Relaxed surfaces of LiCuO2 (C2/c)

Miller indices refer to the conventional cell with roughly a = 20.1 Å, b = 7.7 Å, c = 6.2 Å, beta = 115.6°. A slab's termination, or an adsorbate's site, needn't be the most stable one. Unless it was free, the lattice is the bulk crystal's, which may come from another functional.

A (40-1) slab (36 Cu, 36 Li and 72 O atoms), relaxed in r2SCAN+U:
144
Lattice="7.7164 0 0 -3.8582 12.195 0 0 0 26.6815" pbc="T T F"
O 0.194 4.709 7.241
O 3.8 8.665 7.199
O -1.738 6.449 7.328
Cu 0.071 6.541 7.319
Cu 1.965 8.521 7.317
O 2.04 10.372 7.335
O 1.925 6.679 7.424
O 3.733 0.36 7.491
Li 3.992 6.663 7.466
Li -1.871 8.444 7.546
O 0.14 8.381 7.512
Cu 3.866 10.472 7.457
Cu 1.907 0.211 7.605
O 1.942 2.048 7.657
Li -0.082 2.143 7.707
Cu 3.779 2.2 7.681
O 3.698 4.043 7.745
Cu 1.916 4.406 7.67
Li 5.773 4.484 7.653
Li 0.01 10.406 7.683
O -2.021 10.564 7.681
O 0.076 0.101 7.802
Li 5.735 0.163 7.821
O 5.598 2.245 7.974
O 1.762 4.423 9.531
O 3.946 6.594 9.497
O -0.156 2.665 9.574
O -2.028 8.341 9.646
Cu -0.071 4.499 9.722
Cu -1.927 6.491 9.688
O 0.113 10.425 9.748
Cu 5.769 2.293 9.844
Li 3.815 4.545 9.753
O 5.831 4.664 9.776
Li 1.904 6.481 9.792
Li -1.916 10.334 9.842
Li 0.064 0.033 9.927
Li 1.94 2.247 9.879
Li 0 8.373 9.937
Cu 3.86 8.397 9.863
O 1.886 12.11 9.919
Cu 3.914 0.075 10.024
O -0.108 6.325 10.026
Cu 1.942 10.286 9.985
O 3.986 1.913 10.141
O 2.04 8.454 10.139
O 2.098 0.132 10.314
O 3.766 10.198 10.252
O 5.954 2.33 11.7
O 3.764 4.489 11.782
O 0.132 0.557 11.866
Cu 0.058 2.392 11.986
O 1.884 2.557 12.041
Cu 1.937 4.38 12.027
O 2.037 6.224 11.96
Li 3.911 2.431 12.068
Li 5.806 4.356 12.115
O -0.124 8.345 12.093
Cu 1.919 0.182 12.171
Li 5.78 0.191 12.184
Li -0.006 6.289 12.192
Cu 3.858 6.289 12.188
Li 1.905 8.233 12.246
O 0.117 4.225 12.289
Cu -1.945 8.193 12.347
Li 3.796 10.146 12.284
O -1.898 10.011 12.352
Cu -0.074 10.179 12.377
O 5.675 6.353 12.451
O -0.149 12.014 12.464
O 3.946 8.087 12.593
O 1.745 10.245 12.651
O 1.745 0.236 14.03
O 3.946 2.394 14.088
O 5.675 4.128 14.231
O 3.709 10.663 14.217
Cu -0.074 0.302 14.305
O 5.818 0.47 14.329
Cu 5.771 2.289 14.334
Li 3.796 0.336 14.397
Li 1.905 2.248 14.435
O 0.117 6.256 14.392
Li -0.006 4.192 14.49
Cu 3.858 4.192 14.494
Li -1.937 10.291 14.497
Cu 1.919 10.299 14.51
O -0.124 2.136 14.588
Li -1.91 6.126 14.567
O 1.884 7.924 14.64
Li 3.911 8.05 14.613
O 2.037 4.257 14.722
Cu 1.937 6.101 14.655
Cu 0.058 8.089 14.695
O 0.132 9.924 14.815
O 3.764 5.992 14.899
O -1.763 8.151 14.981
O 3.766 0.283 16.429
O 2.098 10.349 16.367
O 2.04 2.027 16.542
O 3.986 8.568 16.541
Cu 1.942 0.195 16.697
Li 0 2.108 16.744
O -0.108 4.156 16.656
Cu 3.914 10.407 16.658
Li 5.8 0.147 16.84
Cu 3.86 2.084 16.818
Cu -1.948 8.189 16.838
Li 1.94 8.235 16.803
Li 0.064 10.448 16.754
O -1.972 10.566 16.762
O 0.113 0.056 16.934
Li 1.904 4.001 16.89
O 5.831 5.817 16.905
Li 3.815 5.936 16.929
O 5.689 2.14 17.035
Cu 5.79 3.99 16.993
Cu -0.071 5.982 16.959
O -0.156 7.816 17.107
O 3.946 3.887 17.185
O 1.762 6.058 17.15
O -2.118 8.236 18.707
O 3.698 6.438 18.937
Li -1.982 10.319 18.86
O 0.076 10.38 18.879
Li 0.01 0.075 18.999
Li 5.773 5.997 19.028
Cu 1.916 6.075 19.012
Li -0.082 8.339 18.975
Cu 3.779 8.281 19.001
O 1.942 8.433 19.024
O 1.838 12.112 19.001
Li 5.846 2.037 19.135
Cu 1.907 10.27 19.077
Cu 3.866 0.009 19.225
O 0.14 2.101 19.17
Li 3.992 3.819 19.216
O 3.733 10.122 19.191
O 2.04 0.109 19.346
O 1.925 3.802 19.257
Cu 1.965 1.96 19.365
Cu 0.071 3.94 19.363
O 5.979 4.032 19.353
O 0.194 5.772 19.44
O 3.8 1.817 19.482

A (20-1) slab (24 Cu, 24 Li and 48 O atoms), relaxed in r2SCAN+U with the first 36 atoms held:
96
Lattice="7.7164 0 0 -3.8582 9.2524 0 0 0 26.9986" pbc="T T F"
Cu 1.941 0.429 11.15
O 3.767 0.461 11.416
O 4 3.509 11.524
O 1.819 7.778 11.781
Li 1.929 3.331 11.969
Cu 5.787 3.331 11.969
Cu 0 7.957 11.969
Li 3.858 7.957 11.969
O -1.819 8.137 12.157
O -0.142 3.153 12.414
O 0.091 6.201 12.522
Cu 1.918 6.234 12.788
Li -1.956 6.256 12.895
O 3.735 6.235 13.088
Li 3.801 1.443 13.191
Cu -0.068 1.514 13.245
O 5.823 1.345 13.284
O 1.75 1.705 13.451
O 5.609 4.31 13.547
O 1.965 4.669 13.715
Cu 3.79 4.501 13.753
Li -0.058 4.572 13.807
O 3.735 9.032 13.91
Li -1.956 9.012 14.104
Cu 1.918 9.034 14.21
O 0.091 9.066 14.477
O 3.716 2.862 14.584
O -1.819 7.13 14.842
Cu 1.929 2.684 15.03
Li 5.787 2.684 15.03
Cu 0 7.31 15.03
Li 3.858 7.31 15.03
O 1.819 7.49 15.217
O 0.142 2.505 15.475
O -0.091 5.553 15.582
Cu -1.918 5.586 15.849
Li 3.855 2.727 7.268
O 5.908 2.655 7.384
Cu -0.009 2.69 7.501
O 1.778 2.858 7.466
O -0.121 0.826 7.57
Cu 5.805 0.921 7.947
Li 1.949 1.036 8.204
O 3.993 0.994 8.233
O 3.748 3.88 8.713
O 1.853 8.538 8.746
O -1.811 8.468 8.828
Cu 0.022 8.503 8.783
Cu 1.982 3.937 8.951
Li 3.864 8.613 9.02
Li 5.705 3.826 9.054
O 0.122 3.777 9.222
O -0.091 6.82 9.446
Cu -1.907 6.864 9.696
Li 1.978 6.95 9.899
Li 3.914 2.198 9.969
O 3.996 6.886 10.018
O 1.873 1.974 10.204
Cu 0.051 2.16 10.196
O 5.96 2.32 10.421
O 2.096 4.99 10.458
Cu 3.931 5.138 10.63
O -1.957 5.272 10.572
Li 0.058 5.273 10.651
O 0.103 0.431 10.859
Li 5.781 0.507 11.263
Li 1.923 5.508 15.735
O 3.961 5.584 16.14
Li 3.916 0.742 16.347
O 1.902 0.743 16.426
Cu 0.073 0.877 16.368
O 5.954 1.025 16.54
O 2.102 3.695 16.578
Cu 3.909 3.855 16.802
O 5.731 4.041 16.795
Li 0.056 3.817 17.029
O 3.996 8.381 16.981
Li 1.978 8.317 17.099
Cu -1.907 8.404 17.303
O -0.091 8.448 17.553
O 3.98 2.238 17.777
Li 1.847 2.189 17.944
Cu 5.84 2.078 18.048
Li 3.864 6.655 17.978
O -1.811 6.8 18.17
Cu 0.022 6.764 18.216
O -0.11 2.134 18.286
O 1.853 6.729 18.253
Li -1.909 4.978 18.794
O 0.135 5.021 18.765
Cu 1.947 5.094 19.052
O 3.738 5.189 19.428
O 5.636 3.157 19.533
Cu 3.849 3.325 19.498
O 2.05 3.36 19.614
Li -0.003 3.287 19.73

A (201) slab (36 Cu, 36 Li and 72 O atoms), relaxed in r2SCAN+U with the first 48 atoms held:
144
Lattice="7.7164 0 0 -3.8582 13.9377 0 0 0 25.0373" pbc="T T F"
O 0.142 6.998 11.133
O -1.893 9.477 11.162
Cu -0.068 9.43 11.328
Li 3.801 9.512 11.291
O 3.767 11.539 11.278
O 5.897 0.586 11.435
O 1.75 9.158 11.397
Cu 1.941 11.789 11.377
Li -1.902 11.893 11.408
Cu 0 0.335 11.503
Li 3.858 0.335 11.503
O 3.735 2.553 11.487
Li -1.929 7.304 11.503
Cu 1.929 7.304 11.503
O 0.123 12.054 11.518
O 1.819 0.084 11.571
Li 5.76 2.714 11.597
Cu 1.918 2.818 11.629
O 2.108 5.449 11.608
O 0.091 3.068 11.727
Li 0.058 5.095 11.714
Cu 3.927 5.177 11.677
O 5.751 5.13 11.844
O 3.716 7.609 11.872
O -0.142 9.376 13.165
O 1.893 11.856 13.194
Li 3.916 11.89 13.323
O -3.767 13.918 13.31
Cu 1.918 0.23 13.408
Li 5.76 0.334 13.44
O -1.75 11.537 13.429
Cu 0.068 11.809 13.36
Cu 0 2.713 13.534
Li 3.858 2.713 13.534
O 1.819 2.964 13.466
O 3.981 4.932 13.519
Cu -1.929 9.682 13.534
Li 1.929 9.682 13.534
O 3.735 0.495 13.55
O 5.897 2.463 13.603
Li 1.956 5.093 13.629
O -2.108 7.828 13.64
Cu 5.799 5.197 13.661
Li -0.058 7.474 13.746
Cu 3.79 7.556 13.709
O -0.091 5.446 13.759
O 1.965 7.509 13.875
O 4 9.988 13.904
O 3.813 6.798 6.766
Li 4.023 4.812 7.136
O 0.102 2.911 7.164
O 5.945 4.753 7.172
Cu 2.025 6.712 7.158
O 2.097 8.579 7.18
Cu 0.028 4.747 7.295
O 1.922 4.762 7.337
O -0.185 12.877 7.348
O 1.965 0.868 7.365
Cu 1.915 2.789 7.352
O 0.15 6.666 7.444
Li 5.798 6.715 7.372
Cu 3.826 0.753 7.517
Cu 3.895 8.56 7.468
Li 0.005 8.749 7.466
O -2.012 8.792 7.514
Li 5.858 2.813 7.587
Li -0.05 0.683 7.667
O 3.768 2.646 7.718
O 3.929 12.543 7.701
Li 1.879 12.629 7.665
Cu -1.981 12.756 7.653
O 5.675 0.669 7.752
O 3.93 9.265 9.207
Cu 0.107 6.87 9.341
O 1.919 7.026 9.335
Li 1.914 9.199 9.319
Cu -1.94 9.343 9.301
O -2.021 11.83 9.282
O -1.747 6.725 9.425
O -0.105 9.447 9.431
Cu 3.853 11.886 9.433
O 2.018 11.785 9.497
Li -0.015 12.263 9.497
Cu 5.761 0.566 9.605
Cu 3.819 2.76 9.639
O 5.634 3.041 9.619
O -0.102 4.66 9.562
Cu 5.811 4.892 9.56
Li 1.956 4.962 9.575
Li 3.875 7.093 9.642
O 3.97 0.308 9.67
Li 1.976 0.74 9.679
O -0.096 0.755 9.687
Li -0.039 2.764 9.701
O 1.988 2.739 9.793
O 3.997 5.165 9.825
O 1.988 0.309 15.244
O 0.138 11.821 15.213
Li -0.039 0.284 15.336
O 5.634 0.007 15.419
Cu 3.819 0.288 15.398
O -0.096 2.293 15.35
Li 1.976 2.308 15.358
Cu 5.761 2.482 15.432
O 3.97 2.74 15.367
Li 0.017 9.893 15.395
Li 3.843 4.723 15.541
O 5.877 5.201 15.541
Li -1.902 12.024 15.463
Cu 1.953 12.094 15.477
O 3.756 12.325 15.476
Cu -0.005 5.1 15.604
O 3.753 7.539 15.606
O 2.112 10.261 15.612
Cu 1.918 7.642 15.737
Li -1.944 7.786 15.719
O -1.939 9.96 15.702
Cu 3.965 10.116 15.696
O 1.837 5.156 15.756
O 0.072 7.721 15.83
O 3.768 0.402 17.319
O 5.675 2.379 17.285
O 0.071 4.443 17.336
Li -0.05 2.365 17.37
Cu 1.877 4.23 17.384
Li 5.738 4.356 17.373
Li 5.858 0.235 17.45
Cu 3.826 2.295 17.52
O 1.846 8.194 17.524
Li 3.864 8.237 17.571
Cu 0.037 8.426 17.569
O 4.008 10.32 17.593
Cu 1.915 0.259 17.685
O 1.965 2.18 17.672
O 3.674 4.109 17.689
Li 1.94 10.271 17.666
O -1.936 12.223 17.7
Cu 3.886 12.239 17.742
O 0.102 0.137 17.873
O -1.762 8.407 17.858
Cu -1.833 10.273 17.879
Li 0.165 12.174 17.902
O 2.087 12.233 17.866
O -0.045 10.188 18.271

A (010) slab (36 Cu, 36 Li and 72 O atoms), relaxed in r2SCAN+U with the first 48 atoms held:
144
Lattice="6.2566 0 0 -2.4263 18.1041 0 0 0 24.1065" pbc="T T F"
O 2.299 3.242 10.928
O -1.597 14.863 10.928
O -1.067 8.837 10.997
O 1.769 9.267 10.997
Li 1.258 1.473 11.08
Cu 4.287 1.517 11.118
O 5.517 2.855 11.071
Cu 0.958 4.526 11.107
Li 4.086 4.526 11.107
O 2.655 6.197 11.143
Cu 3.885 7.535 11.096
Li 0.657 7.579 11.134
Li 0.045 10.525 11.134
Cu 3.073 10.569 11.096
O 4.304 11.907 11.143
Cu -0.256 13.578 11.107
Li 2.873 13.578 11.107
O 1.442 15.249 11.071
Li -0.556 16.631 11.08
Cu 2.672 16.587 11.118
O 2.982 0.215 11.217
O -2.28 17.889 11.217
O -0.384 5.811 11.286
O 1.086 12.294 11.286
O 4.033 1.604 12.945
O 1.43 4.608 12.894
O 3.592 7.599 12.913
O 3.367 10.505 12.913
O -0.728 13.496 12.894
O 2.926 16.5 12.945
Cu 0 0 13.036
Cu 3.128 0 13.036
Li 2.499 2.931 12.978
Cu 2.582 6.04 12.968
Li -1.213 9.052 13.036
Li 1.915 9.052 13.036
Cu 4.376 12.064 12.968
Li -1.797 15.173 12.978
O 0.904 1.604 13.127
Li 5.628 2.931 13.094
Cu -0.546 6.04 13.104
Cu 1.248 12.064 13.104
Li 1.331 15.173 13.094
O -0.202 16.5 13.127
O 4.558 4.608 13.178
O 0.464 7.599 13.159
O 0.238 10.505 13.159
O 2.4 13.496 13.178
O 0.216 0.003 7.018
O 0.486 18.101 7.018
O 2.813 5.783 7.114
O 4.146 12.321 7.114
Cu 1.453 1.289 7.241
O -0.485 6.218 7.226
Li 4.072 7.265 7.203
Li 2.887 10.839 7.203
O 1.187 11.886 7.226
Cu -0.751 16.815 7.241
Li 4.209 1.646 7.277
O 2.521 2.744 7.307
Li 0.865 4.69 7.303
Cu 0.563 7.638 7.303
O -1.054 9.039 7.296
O 1.756 9.065 7.296
Cu 0.139 10.466 7.303
Li -0.163 13.414 7.303
O -1.819 15.36 7.307
Li 2.75 16.458 7.277
O 5.413 3.313 7.411
Cu 4.111 4.614 7.356
Cu 2.848 13.49 7.356
O 1.545 14.791 7.411
O 1.218 1.63 9.121
Cu 2.431 3.005 9.117
O 3.589 4.424 9.107
Li 2.548 6.117 9.066
O 1.079 7.423 9.117
O -0.377 10.681 9.117
Li 4.41 11.987 9.066
O 3.37 13.68 9.107
Cu -1.729 15.099 9.117
O -0.516 16.474 9.121
Li 6.126 0.142 9.161
Cu 5.618 3.005 9.227
Li -0.554 6.116 9.236
Cu -1.188 9.031 9.169
Cu 1.89 9.073 9.169
Li 1.256 11.988 9.236
Cu 1.341 15.099 9.227
Li 0.832 17.962 9.161
O 4.547 1.459 9.273
O 0.486 4.464 9.325
O 4.155 7.444 9.267
O 2.803 10.66 9.267
O 0.216 13.64 9.325
O 2.411 16.645 9.273
O 2.41 2.823 14.821
O 2.715 5.823 14.8
O 4.243 12.281 14.8
O -1.708 15.281 14.821
O 6.118 0.214 14.889
Cu 1.186 1.523 14.944
Li 1.068 4.341 14.886
Li 3.829 7.554 14.936
Li 3.129 10.55 14.936
Li -0.366 13.763 14.886
Cu -0.484 16.582 14.944
O 0.841 17.89 14.889
Li 4.208 1.622 14.957
Cu 4.05 4.551 14.991
O -0.553 6.227 14.954
Cu 0.704 7.539 14.985
O 1.917 8.918 15.043
O -1.215 9.187 15.043
Cu -0.002 10.565 14.985
O 1.255 11.877 14.954
Cu 2.909 13.553 14.991
Li 2.75 16.482 14.957
O 5.433 3.34 15.1
O 1.526 14.764 15.1
Li 2.941 0.244 16.789
O 1.415 1.471 16.801
O 3.675 4.53 16.819
Li 2.151 5.734 16.776
O 1.019 7.317 16.801
O -0.317 10.787 16.801
Li -1.449 12.37 16.776
O 3.284 13.574 16.819
O -0.713 16.633 16.801
Li -2.239 17.86 16.789
Cu 5.754 2.95 16.867
Li 5.379 6.491 16.904
Cu 2.182 8.719 16.903
Cu 4.777 9.385 16.903
Li 1.58 11.614 16.904
Cu 1.205 15.154 16.867
O 4.194 1.977 17.046
Cu 2.598 2.995 16.956
O 1.014 3.995 17.022
O -0.312 14.109 17.022
Cu -1.896 15.109 16.956
O 2.764 16.127 17.046
O 3.957 7.821 17.143
O 3.002 10.284 17.143

A (010) slab (36 Cu, 36 Li and 72 O atoms), relaxed in r2SCAN+U with the first 68 atoms held:
144
Lattice="6.2566 0 0 -2.4263 18.1041 0 0 0 25.7146" pbc="T T F"
O 2.299 3.242 10.928
O -1.597 14.863 10.928
O -1.067 8.837 10.997
O 1.769 9.267 10.997
Li 1.258 1.473 11.08
Cu 4.287 1.517 11.118
O 5.517 2.855 11.071
Cu 0.958 4.526 11.107
Li 4.086 4.526 11.107
O 2.655 6.197 11.143
Cu 3.885 7.535 11.096
Li 0.657 7.579 11.134
Li 0.045 10.525 11.134
Cu 3.073 10.569 11.096
O 4.304 11.907 11.143
Cu -0.256 13.578 11.107
Li 2.873 13.578 11.107
O 1.442 15.249 11.071
Li -0.556 16.631 11.08
Cu 2.672 16.587 11.118
O 2.982 0.215 11.217
O -2.28 17.889 11.217
O -0.384 5.811 11.286
O 1.086 12.294 11.286
O 4.033 1.604 12.945
O 1.43 4.608 12.894
O 3.592 7.599 12.913
O 3.367 10.505 12.913
O -0.728 13.496 12.894
O 2.926 16.5 12.945
Cu 0 0 13.036
Cu 3.128 0 13.036
Li 2.499 2.931 12.978
Cu 2.582 6.04 12.968
Li -1.213 9.052 13.036
Li 1.915 9.052 13.036
Cu 4.376 12.064 12.968
Li -1.797 15.173 12.978
O 0.904 1.604 13.127
Li 5.628 2.931 13.094
Cu -0.546 6.04 13.104
Cu 1.248 12.064 13.104
Li 1.331 15.173 13.094
O -0.202 16.5 13.127
O 4.558 4.608 13.178
O 0.464 7.599 13.159
O 0.238 10.505 13.159
O 2.4 13.496 13.178
O 2.744 5.811 14.786
O 4.214 12.294 14.786
O 6.11 0.215 14.855
O -0.474 6.197 14.929
Li 3.786 7.579 14.938
Li 3.173 10.525 14.938
O 1.176 11.907 14.929
O 0.849 17.889 14.855
Cu 1.158 1.517 14.954
Li 4.386 1.473 14.992
O 2.389 2.855 15.001
Li 0.958 4.526 14.965
Cu 4.086 4.526 14.965
Cu 0.757 7.535 14.977
Cu -0.055 10.569 14.977
Li -0.256 13.578 14.965
Cu 2.873 13.578 14.965
O -1.687 15.249 15.001
Cu -0.456 16.587 14.954
Li 2.573 16.631 14.992
O 6.193 0.083 6.903
O 2.458 0.342 7.039
O -0.232 5.973 6.973
Cu 1.036 1.564 7.115
O 4.098 12.3 7.124
Li 4.008 1.716 7.232
O 2.298 2.91 7.248
Li 2.807 10.849 7.22
O 1.169 11.943 7.185
Li 0.927 4.325 7.321
Cu 0.624 7.535 7.274
Li 3.69 7.992 7.313
O 1.967 8.896 7.323
O -1.022 9.038 7.307
Cu 0.048 10.568 7.272
Li -0.112 13.485 7.295
O -1.938 15.458 7.321
Li 2.626 16.438 7.283
Cu -1.046 17.028 7.312
O 5.777 2.849 7.371
Cu 2.789 13.47 7.36
O 1.503 14.793 7.411
Cu 4.729 4.783 7.536
O 3.513 4.501 8.899
O -0.48 16.466 9.036
Cu 2.419 3.023 9.085
O 1.106 7.37 9.129
O -0.319 10.655 9.113
Li 4.421 11.999 9.065
O 3.354 13.701 9.104
Cu -1.754 15.123 9.108
Li 2.883 0.147 9.17
Li 6.032 0.18 9.187
O 1.389 1.506 9.233
Cu 5.675 2.898 9.238
O 4.188 7.42 9.232
Cu -1.135 9.015 9.167
Cu 1.911 9.031 9.176
Li 1.263 11.984 9.24
Cu 1.321 15.111 9.228
O 4.534 1.441 9.28
O 0.458 4.428 9.317
Li 2.571 6.095 9.27
Li -0.46 6.171 9.348
O 2.817 10.631 9.26
O 0.202 13.64 9.325
O 2.423 16.631 9.281
O 1.925 8.94 15.019
O 4.955 9.217 15.028
O 5.478 3.347 15.106
O 1.539 14.827 15.157
O 1.309 1.446 16.815
O 3.789 4.577 16.812
Li 2.232 5.755 16.823
O 1.095 7.351 16.782
O -0.357 10.757 16.798
Li 4.297 11.936 16.832
O 3.343 13.65 16.768
Cu -1.654 14.991 16.835
O -0.582 16.522 16.795
Cu 5.853 2.886 16.879
Li 5.129 6.234 16.873
Cu 2.23 8.766 16.875
Cu 4.828 9.297 16.92
Li 1.404 11.632 16.948
Li -2.184 17.773 16.852
Li 0.989 18.057 16.901
O 4.254 1.952 17.041
Cu 2.677 2.984 16.985
Cu 1.43 15.252 16.996
O 2.433 16.711 17.022
O 1.101 3.968 17.079
O 3.018 10.376 17.086
O 3.941 7.771 17.155
O 0.378 13.758 17.303
O -0.587 14.2 18.175

A (111) slab (36 Cu, 36 Li and 72 O atoms), relaxed in r2SCAN+U with the first 48 atoms held:
144
Lattice="9.9342 0 0 0.2626 10.752 0 0 0 26.0903" pbc="T T F"
O 9.057 8.524 11.161
Li 2.738 5.178 11.364
Li 7.748 5.197 11.393
O 3.72 8.87 11.421
O 1.858 1.756 11.529
Cu 7.574 10.66 11.604
Li 2.729 10.619 11.69
O 6.556 6.933 11.769
Cu 0.45 3.717 11.937
O 1.759 7.007 11.885
Li 5.491 3.844 11.985
O 6.23 2.013 12.235
O 4.551 5.616 12.289
Cu 0.35 9.319 12.282
Cu 5.299 9.311 12.27
O 8.622 0.787 12.551
O 9.199 5.983 12.582
O 3.932 0.909 12.74
Cu 2.949 2.492 12.83
Cu 7.916 2.492 12.83
Cu 3.08 7.868 12.83
Li 8.047 7.868 12.83
O 1.965 4.075 12.919
O 7.21 4.196 13.108
O 6.895 9.752 13.077
O 9.601 2.97 13.424
Cu 0.861 6.424 13.389
Cu 5.81 6.417 13.377
O 1.608 10.119 13.37
Li 0.406 1.139 13.674
Cu 5.447 1.266 13.722
O 4.401 8.728 13.774
O 9.538 8.803 13.891
Li 3.431 5.117 13.969
O 4.039 3.228 14.13
Cu 8.52 5.075 14.055
O 2.44 6.865 14.238
Li 8.346 10.538 14.266
Li 3.421 10.557 14.295
O 7.037 7.211 14.498
O 6.819 1.784 14.822
O 1.908 1.809 14.86
Li 0.978 3.803 14.875
Li 5.945 3.803 14.875
O 5.072 5.822 14.929
O 9.983 5.797 14.89
Cu 1.11 9.179 14.875
Li 6.077 9.179 14.875
O 2.818 6.797 7.218
O 7.796 6.036 7.312
O 6.263 9.72 7.359
Li 6.734 2.867 7.471
Li 1.497 3.153 7.519
Li 7.016 7.896 7.638
O 5.612 4.473 7.777
O 0.398 4.679 7.785
Cu 1.907 8.24 7.786
Cu 9.383 6.336 8.079
O 0.882 9.803 8.129
Cu 4.948 10.731 8.101
Cu 4.274 6.898 8.212
O 3.493 9.45 8.189
O 8.406 2.9 8.324
O 6.032 1.186 8.414
Li 9.271 1.287 8.47
O 3.031 3.584 8.508
Cu 7.361 10.455 8.622
Cu 2.071 0.074 8.688
Cu 7.008 5.202 8.726
Li 2.031 5.407 8.656
O 8.296 8.888 8.666
O 1.133 1.643 8.937
O 0.864 7.168 8.877
Cu 4.697 3.876 9.241
O 3.594 0.832 9.259
Cu 9.615 3.878 9.274
O 5.688 7.41 9.258
Cu 9.783 9.273 9.627
O 8.281 6.088 9.732
O 3.509 6.351 9.846
Li 4.736 9 9.79
Li 7.397 2.455 9.928
O 8.071 0.525 9.983
Cu 2.423 2.587 9.951
O 6.291 4.188 10.11
Li 7.47 7.803 10.185
O 0.981 4.636 10.414
Li 2.279 7.915 10.361
O 1.191 9.796 10.726
O 3.893 3.288 10.779
Cu 5.084 6.529 10.778
Li 9.967 6.458 10.785
O 6.063 10.017 10.77
Li 4.813 1.241 10.902
Li 9.864 1.232 10.929
O 9.023 3.141 10.852
O 4.76 0.477 15.236
O 9.5 0.674 15.509
Li 3.816 7.788 15.469
Li 8.764 7.822 15.466
Li 8.447 2.452 15.644
O 7.779 4.386 15.626
Cu 3.309 2.664 15.699
O 2.469 4.75 15.874
O 2.65 9.506 15.876
O 7.821 9.612 16.036
Li 1.493 6.396 16.088
Cu 6.421 6.446 16.055
Cu 1.034 1.287 16.417
Cu 5.912 1.315 16.369
O 0.573 8.303 16.389
O 5.506 8.565 16.479
O 4.708 3.483 16.63
O 9.891 3.417 16.709
Cu 8.955 5.017 16.908
Cu 3.922 5.139 16.893
O 8.052 6.695 17.026
Li 4.335 10.118 17.006
Cu 9.057 10.575 16.973
O 3.185 6.788 17.213
O 2.353 2.249 17.28
O 7.208 1.901 17.534
Li 6.49 3.777 17.528
Cu 2.011 8.761 17.476
Cu 6.941 8.905 17.5
O 5.518 5.861 17.611
Cu 1.469 3.923 17.65
O 0.121 0.729 17.939
O 4.961 0.904 17.918
O 0.524 5.534 17.867
Li 9.686 7.374 17.924
Cu 4.59 7.506 18.138
Li 8.835 2.663 18.249
Li 3.915 2.608 18.304
O 3.558 8.992 18.439
Cu 6.589 0.351 18.54
O 7.957 4.386 18.51
O 8.298 9.855 18.52
O 2.828 4.4 18.704
Li 7.124 6.122 18.691
Li 2.007 6.362 18.854
O 6.136 8.139 18.919
O 1.122 8.174 18.921
Li 0.287 9.845 19.159
